Relaxed point defects in Ac3Si5Mn (P-62m)

Each is one defect in a periodic cell, named by the atoms that it adds and removes. Nearby atoms may have rearranged, and its site needn't be the most stable one. Unless it was free, the lattice is the bulk crystal's, which may come from another functional.

One Mn vacancy (Ac18Mn5Si30, net moment 14.1 μB), relaxed in r2SCAN:
53
Lattice="0 0 9.3955 10.8843 6.284 0 -10.8843 6.284 0" pbc="T T T"
Ac 1.218 2.11 0.012
Ac -2.393 4.146 0.014
Ac 4.859 4.153 0.003
Ac -6.097 6.284 0.014
Ac 1.167 6.284 0.003
Ac 8.448 6.284 0.012
Ac -2.393 8.423 0.014
Ac 4.859 8.415 0.003
Ac 1.218 10.458 0.012
Si -3.624 2.097 2.349
Si -1.206 2.089 2.349
Si -7.256 4.194 2.349
Si -4.82 4.219 2.349
Si -0.004 4.187 2.349
Si 2.432 4.212 2.349
Si -8.472 6.284 2.349
Mn -3.628 6.284 2.349
Si -1.244 6.284 2.349
Mn 3.628 6.284 2.349
Si 6.021 6.284 2.349
Si -4.82 8.349 2.349
Si -7.256 8.374 2.349
Si -0.004 8.381 2.349
Si 2.432 8.356 2.349
Si -3.624 10.471 2.349
Si -1.206 10.479 2.349
Ac 1.218 2.11 4.685
Ac -2.393 4.146 4.684
Ac 4.859 4.153 4.695
Ac -6.097 6.284 4.684
Ac 1.167 6.284 4.695
Ac 8.448 6.284 4.685
Ac -2.393 8.423 4.684
Ac 4.859 8.415 4.695
Ac 1.218 10.458 4.685
Mn 0 0 7.047
Si -3.622 2.094 7.047
Si -1.194 2.069 7.047
Si -7.26 4.195 7.047
Si -4.823 4.214 7.047
Si -0.003 4.184 7.047
Si 2.424 4.199 7.047
Si -8.495 6.284 7.047
Mn -3.628 6.284 7.047
Si -1.237 6.284 7.047
Mn 3.628 6.284 7.047
Si 6.035 6.284 7.047
Si -7.26 8.374 7.047
Si -4.823 8.354 7.047
Si -0.003 8.384 7.047
Si 2.424 8.369 7.047
Si -3.622 10.474 7.047
Si -1.194 10.499 7.047
